Relaxed structures from a DFT study of Rh(CH3C(O)CHC(CH2)O)(CO)2 adsorbed on Rh(111)

They can include metastable forms and reference structures, such as a clean host or a free molecule. Learned potentials proposed many of the starting structures, and made any amorphous part.

A slab (C7H6O4Rh101), relaxed in rev-vdW-DF2 with the first 50 atoms held:
118
Lattice="13.4753 0 0 -6.7377 11.67 0 0 0 25" pbc="T T F"
Rh 0 1.556 6
Rh 2.695 1.556 6
Rh 5.39 1.556 6
Rh 8.085 1.556 6
Rh 10.78 1.556 6
Rh -1.347 3.89 6
Rh 1.348 3.89 6
Rh 4.043 3.89 6
Rh 6.738 3.89 6
Rh 9.433 3.89 6
Rh -2.695 6.224 6
Rh 0 6.224 6
Rh 2.695 6.224 6
Rh 5.39 6.224 6
Rh 8.085 6.224 6
Rh -4.043 8.558 6
Rh -1.347 8.558 6
Rh 1.348 8.558 6
Rh 4.043 8.558 6
Rh 6.738 8.558 6
Rh -5.39 10.892 6
Rh -2.695 10.892 6
Rh 0 10.892 6
Rh 2.695 10.892 6
Rh 5.39 10.892 6
Rh 1.348 0.778 8.2
Rh 4.043 0.778 8.2
Rh 6.738 0.778 8.2
Rh 9.433 0.778 8.2
Rh 12.128 0.778 8.2
Rh 0 3.112 8.2
Rh 2.695 3.112 8.2
Rh 5.39 3.112 8.2
Rh 8.085 3.112 8.2
Rh 10.78 3.112 8.2
Rh -1.347 5.446 8.2
Rh 1.348 5.446 8.2
Rh 4.043 5.446 8.2
Rh 6.738 5.446 8.2
Rh 9.433 5.446 8.2
Rh -2.695 7.78 8.2
Rh 0 7.78 8.2
Rh 2.695 7.78 8.2
Rh 5.39 7.78 8.2
Rh 8.085 7.78 8.2
Rh -4.043 10.114 8.2
Rh -1.347 10.114 8.2
Rh 1.348 10.114 8.2
Rh 4.043 10.114 8.2
Rh 6.738 10.114 8.2
Rh 6.741 2.337 10.34
Rh 8.085 4.667 10.349
Rh 0.003 0.002 10.355
Rh 2.7 0.007 10.361
Rh 5.394 0.009 10.359
Rh 8.087 0.023 10.393
Rh 10.777 0.007 10.359
Rh 1.356 2.338 10.356
Rh 4.055 2.348 10.389
Rh 9.429 2.339 10.375
Rh 12.124 2.338 10.361
Rh 10.752 4.65 10.411
Rh 0.001 4.665 10.365
Rh 2.718 4.66 10.378
Rh 5.39 4.674 10.394
Rh -1.351 6.992 10.361
Rh 1.354 6.995 10.357
Rh 4.055 6.99 10.365
Rh 6.732 6.991 10.381
Rh 9.433 6.998 10.356
Rh -2.692 9.335 10.353
Rh 0.004 9.34 10.356
Rh 2.699 9.337 10.359
Rh 5.392 9.333 10.352
Rh 8.085 9.333 10.358
Rh 6.743 3.892 12.446
Rh 2.689 1.55 12.529
Rh 5.387 1.518 12.526
Rh 10.822 1.547 12.522
Rh 0.013 1.554 12.526
Rh -1.32 3.888 12.537
Rh 1.357 3.885 12.53
Rh -2.68 6.245 12.539
Rh 0.008 6.226 12.529
Rh 2.681 6.229 12.515
Rh 8.107 6.257 12.52
Rh 1.349 8.546 12.525
Rh -4.029 8.568 12.527
Rh -1.342 8.554 12.528
Rh 4.045 8.569 12.517
Rh 6.753 8.582 12.519
Rh -5.38 10.897 12.527
Rh -2.693 10.879 12.526
Rh -0.008 10.856 12.529
Rh 2.717 10.857 12.524
Rh 5.404 10.892 12.524
Rh 8.106 1.482 12.69
Rh 4.077 3.892 12.688
Rh 5.404 6.263 12.657
Rh 9.451 3.918 12.767
C 8.354 1.268 14.614
Rh 7.603 3.154 14.702
C 9.468 4.028 14.709
C 4.467 4.219 14.841
C 5.225 6.607 14.773
C 5.555 5.218 14.988
H 4.189 6.902 14.981
H 3.481 4.63 15.094
H 5.974 7.315 15.141
O 5.787 2.264 15.313
C 4.66 2.86 15.288
O 6.753 4.927 15.375
O 8.695 0.548 15.482
H 2.536 2.48 15.483
H 3.592 1.025 15.625
O 10.093 4.366 15.647
C 3.496 2.095 15.853
H 3.519 2.211 16.951

A slab (C7H6O4Rh101), relaxed in rev-vdW-DF2 with the first 50 atoms held:
118
Lattice="13.4753 0 0 -6.7377 11.67 0 0 0 25" pbc="T T F"
Rh 0 1.556 6
Rh 2.695 1.556 6
Rh 5.39 1.556 6
Rh 8.085 1.556 6
Rh 10.78 1.556 6
Rh -1.347 3.89 6
Rh 1.348 3.89 6
Rh 4.043 3.89 6
Rh 6.738 3.89 6
Rh 9.433 3.89 6
Rh -2.695 6.224 6
Rh 0 6.224 6
Rh 2.695 6.224 6
Rh 5.39 6.224 6
Rh 8.085 6.224 6
Rh -4.043 8.558 6
Rh -1.347 8.558 6
Rh 1.348 8.558 6
Rh 4.043 8.558 6
Rh 6.738 8.558 6
Rh -5.39 10.892 6
Rh -2.695 10.892 6
Rh 0 10.892 6
Rh 2.695 10.892 6
Rh 5.39 10.892 6
Rh 1.348 0.778 8.2
Rh 4.043 0.778 8.2
Rh 6.738 0.778 8.2
Rh 9.433 0.778 8.2
Rh 12.128 0.778 8.2
Rh 0 3.112 8.2
Rh 2.695 3.112 8.2
Rh 5.39 3.112 8.2
Rh 8.085 3.112 8.2
Rh 10.78 3.112 8.2
Rh -1.347 5.446 8.2
Rh 1.348 5.446 8.2
Rh 4.043 5.446 8.2
Rh 6.738 5.446 8.2
Rh 9.433 5.446 8.2
Rh -2.695 7.78 8.2
Rh 0 7.78 8.2
Rh 2.695 7.78 8.2
Rh 5.39 7.78 8.2
Rh 8.085 7.78 8.2
Rh -4.043 10.114 8.2
Rh -1.347 10.114 8.2
Rh 1.348 10.114 8.2
Rh 4.043 10.114 8.2
Rh 6.738 10.114 8.2
Rh 5.383 4.668 10.349
Rh -0.003 0.033 10.399
Rh -1.342 2.332 10.376
Rh 1.342 2.332 10.352
Rh 4.036 2.333 10.357
Rh 6.737 2.33 10.357
Rh 9.44 2.333 10.361
Rh -2.679 4.654 10.384
Rh 0 4.668 10.353
Rh 2.688 4.675 10.374
Rh 8.087 4.665 10.357
Rh -4.039 6.997 10.357
Rh -1.331 6.988 10.38
Rh 1.351 6.996 10.4
Rh 4.024 6.996 10.375
Rh 6.73 7.004 10.354
Rh -2.691 9.331 10.356
Rh 0.011 9.324 10.377
Rh 2.685 9.324 10.374
Rh 5.383 9.339 10.364
Rh 8.078 9.345 10.362
Rh -4.047 11.666 10.354
Rh -1.346 11.661 10.36
Rh 1.35 11.662 10.357
Rh 4.045 11.667 10.362
Rh 2.712 1.532 12.521
Rh 5.394 1.549 12.526
Rh 10.756 1.519 12.53
Rh 8.076 1.55 12.527
Rh 1.38 3.873 12.451
Rh 4.056 3.868 12.513
Rh 6.729 3.883 12.524
Rh 9.386 3.884 12.523
Rh -2.737 6.246 12.522
Rh 5.407 6.222 12.518
Rh 8.07 6.226 12.524
Rh -4.054 8.559 12.527
Rh -1.373 8.568 12.518
Rh 4.061 8.568 12.521
Rh 6.739 8.554 12.53
Rh -5.385 10.881 12.534
Rh -2.695 10.887 12.525
Rh -0.002 10.895 12.528
Rh 2.689 10.886 12.531
Rh 5.385 10.885 12.54
Rh -0.046 6.218 12.569
Rh 1.344 8.559 12.648
Rh -1.428 3.891 12.672
Rh 2.73 6.193 12.671
Rh 0.024 1.544 12.78
C -1.73 3.854 14.587
C 0.266 1.71 14.742
Rh 0.285 3.724 14.711
O 0.296 5.984 14.717
C 1.253 8.166 14.733
C 1.397 6.712 14.753
C 2.716 6.122 14.88
H 3.503 6.847 15.113
H 0.271 8.501 15.088
H 2.088 8.716 15.184
C 2.992 4.809 15.445
O 10.98 3.896 15.484
H 5.126 5.197 15.502
O 2.165 3.864 15.607
O 0.373 0.982 15.665
H 4.636 3.524 15.953
C 4.369 4.586 16.013
H 4.352 4.875 17.078

A slab (C7H6O4Rh101), relaxed in rev-vdW-DF2 with the first 50 atoms held:
118
Lattice="13.4753 0 0 -6.7377 11.67 0 0 0 25" pbc="T T F"
Rh 0 1.556 6
Rh 2.695 1.556 6
Rh 5.39 1.556 6
Rh 8.085 1.556 6
Rh 10.78 1.556 6
Rh -1.347 3.89 6
Rh 1.348 3.89 6
Rh 4.043 3.89 6
Rh 6.738 3.89 6
Rh 9.433 3.89 6
Rh -2.695 6.224 6
Rh 0 6.224 6
Rh 2.695 6.224 6
Rh 5.39 6.224 6
Rh 8.085 6.224 6
Rh -4.043 8.558 6
Rh -1.347 8.558 6
Rh 1.348 8.558 6
Rh 4.043 8.558 6
Rh 6.738 8.558 6
Rh -5.39 10.892 6
Rh -2.695 10.892 6
Rh 0 10.892 6
Rh 2.695 10.892 6
Rh 5.39 10.892 6
Rh 1.348 0.778 8.2
Rh 4.043 0.778 8.2
Rh 6.738 0.778 8.2
Rh 9.433 0.778 8.2
Rh 12.128 0.778 8.2
Rh 0 3.112 8.2
Rh 2.695 3.112 8.2
Rh 5.39 3.112 8.2
Rh 8.085 3.112 8.2
Rh 10.78 3.112 8.2
Rh -1.347 5.446 8.2
Rh 1.348 5.446 8.2
Rh 4.043 5.446 8.2
Rh 6.738 5.446 8.2
Rh 9.433 5.446 8.2
Rh -2.695 7.78 8.2
Rh 0 7.78 8.2
Rh 2.695 7.78 8.2
Rh 5.39 7.78 8.2
Rh 8.085 7.78 8.2
Rh -4.043 10.114 8.2
Rh -1.347 10.114 8.2
Rh 1.348 10.114 8.2
Rh 4.043 10.114 8.2
Rh 6.738 10.114 8.2
Rh 5.394 0.001 10.342
Rh 8.084 -0.001 10.35
Rh 0.001 0.002 10.353
Rh 10.778 0.002 10.357
Rh 1.353 2.335 10.357
Rh 4.064 2.324 10.391
Rh 6.741 2.33 10.373
Rh 9.403 2.319 10.41
Rh 12.118 2.336 10.361
Rh -2.697 4.67 10.363
Rh -0.002 4.679 10.355
Rh 2.698 4.671 10.358
Rh 5.394 4.662 10.359
Rh 8.087 4.663 10.359
Rh -4.035 7.006 10.355
Rh -1.343 7.025 10.38
Rh 1.343 7.017 10.367
Rh 4.041 7.005 10.353
Rh 6.741 7.002 10.356
Rh -5.382 9.338 10.361
Rh -2.677 9.34 10.386
Rh 0.006 9.334 10.392
Rh 2.684 9.338 10.379
Rh 5.389 9.337 10.359
Rh -4.033 11.669 10.361
Rh 0.007 10.895 12.449
Rh 0.002 1.559 12.526
Rh 2.665 1.564 12.528
Rh 10.806 1.559 12.535
Rh -1.341 3.892 12.53
Rh 1.341 3.895 12.525
Rh 4.028 3.926 12.524
Rh 6.754 3.933 12.525
Rh 9.446 3.916 12.54
Rh -2.693 6.231 12.531
Rh -0.005 6.203 12.515
Rh 2.705 6.218 12.515
Rh 5.398 6.233 12.524
Rh 8.093 6.233 12.528
Rh -4.048 8.552 12.526
Rh 4.069 8.56 12.517
Rh 6.748 8.562 12.526
Rh -5.397 10.897 12.526
Rh -2.725 10.904 12.529
Rh 2.733 10.894 12.521
Rh 5.405 10.894 12.527
Rh 5.342 1.608 12.688
Rh 1.385 8.547 12.653
Rh -1.328 8.585 12.687
Rh 8.121 1.555 12.762
C 5.281 1.946 14.61
Rh 6.533 0.349 14.703
C 8.229 1.516 14.705
C 1.587 8.229 14.771
C -0.858 8.773 14.84
H 1.319 7.185 14.98
C 0.552 9.212 14.987
H -0.995 7.714 15.095
H 2.575 8.519 15.139
C -1.937 9.621 15.288
O -1.886 10.894 15.313
O 0.902 10.393 15.375
O 4.83 2.608 15.473
H -3.33 7.974 15.482
O 8.841 1.881 15.641
H -4.06 9.615 15.619
C -3.183 8.998 15.851
H -3.075 8.963 16.95

A slab (C7H6O4Rh101), relaxed in rev-vdW-DF2 with the first 50 atoms held:
118
Lattice="13.4753 0 0 -6.7377 11.67 0 0 0 25" pbc="T T F"
Rh 0 1.556 6
Rh 2.695 1.556 6
Rh 5.39 1.556 6
Rh 8.085 1.556 6
Rh 10.78 1.556 6
Rh -1.347 3.89 6
Rh 1.348 3.89 6
Rh 4.043 3.89 6
Rh 6.738 3.89 6
Rh 9.433 3.89 6
Rh -2.695 6.224 6
Rh 0 6.224 6
Rh 2.695 6.224 6
Rh 5.39 6.224 6
Rh 8.085 6.224 6
Rh -4.043 8.558 6
Rh -1.347 8.558 6
Rh 1.348 8.558 6
Rh 4.043 8.558 6
Rh 6.738 8.558 6
Rh -5.39 10.892 6
Rh -2.695 10.892 6
Rh 0 10.892 6
Rh 2.695 10.892 6
Rh 5.39 10.892 6
Rh 1.348 0.778 8.2
Rh 4.043 0.778 8.2
Rh 6.738 0.778 8.2
Rh 9.433 0.778 8.2
Rh 12.128 0.778 8.2
Rh 0 3.112 8.2
Rh 2.695 3.112 8.2
Rh 5.39 3.112 8.2
Rh 8.085 3.112 8.2
Rh 10.78 3.112 8.2
Rh -1.347 5.446 8.2
Rh 1.348 5.446 8.2
Rh 4.043 5.446 8.2
Rh 6.738 5.446 8.2
Rh 9.433 5.446 8.2
Rh -2.695 7.78 8.2
Rh 0 7.78 8.2
Rh 2.695 7.78 8.2
Rh 5.39 7.78 8.2
Rh 8.085 7.78 8.2
Rh -4.043 10.114 8.2
Rh -1.347 10.114 8.2
Rh 1.348 10.114 8.2
Rh 4.043 10.114 8.2
Rh 6.738 10.114 8.2
Rh 9.434 2.325 10.347
Rh -0.002 0.003 10.384
Rh 2.691 0 10.358
Rh -1.341 2.336 10.374
Rh 1.33 2.334 10.391
Rh 4.038 2.332 10.354
Rh 6.742 2.328 10.356
Rh -2.68 4.658 10.377
Rh -0.002 4.657 10.395
Rh 2.679 4.66 10.377
Rh 5.383 4.666 10.356
Rh 8.09 4.663 10.355
Rh -4.04 6.997 10.356
Rh -1.342 6.996 10.357
Rh 1.35 7.003 10.361
Rh 4.037 7.006 10.364
Rh 6.734 7.001 10.354
Rh -2.692 9.334 10.355
Rh 0.008 9.336 10.36
Rh 5.388 9.345 10.375
Rh 8.083 9.334 10.352
Rh 2.699 9.355 10.381
Rh -1.338 11.668 10.364
Rh 1.362 11.658 10.377
Rh 4.046 11.666 10.352
Rh 2.726 1.538 12.521
Rh 5.391 1.556 12.526
Rh 8.066 1.571 12.521
Rh 10.752 1.586 12.453
Rh 4.051 3.886 12.525
Rh 6.731 3.892 12.525
Rh 9.406 3.89 12.515
Rh -2.699 6.242 12.52
Rh 2.694 6.219 12.531
Rh 5.392 6.211 12.528
Rh 8.086 6.215 12.522
Rh 0.005 6.256 12.526
Rh -4.033 8.547 12.524
Rh 4.034 8.519 12.532
Rh 6.76 8.515 12.52
Rh -1.346 8.558 12.528
Rh 1.348 8.565 12.537
Rh -5.348 10.869 12.517
Rh -2.683 10.884 12.525
Rh 0.002 10.885 12.531
Rh 0.015 1.526 12.565
Rh 1.357 3.887 12.642
Rh -1.386 3.914 12.67
Rh 5.424 10.819 12.674
Rh 2.7 10.913 12.784
C 5.579 10.55 14.584
Rh 11.211 0.577 14.713
O -0.316 1.7 14.718
C 1.098 3.618 14.733
C 2.724 11.245 14.743
C -0.233 3.018 14.753
C -1.404 3.869 14.871
H 1.881 2.932 15.078
H -1.169 4.914 15.101
H 1.16 4.615 15.185
C 10.799 3.454 15.442
H 10.071 5.497 15.484
O 6.002 9.92 15.486
O 10.404 2.265 15.624
O 2.029 10.988 15.662
H 8.857 4.241 15.919
C 9.911 4.537 15.993
H 10.153 4.667 17.063
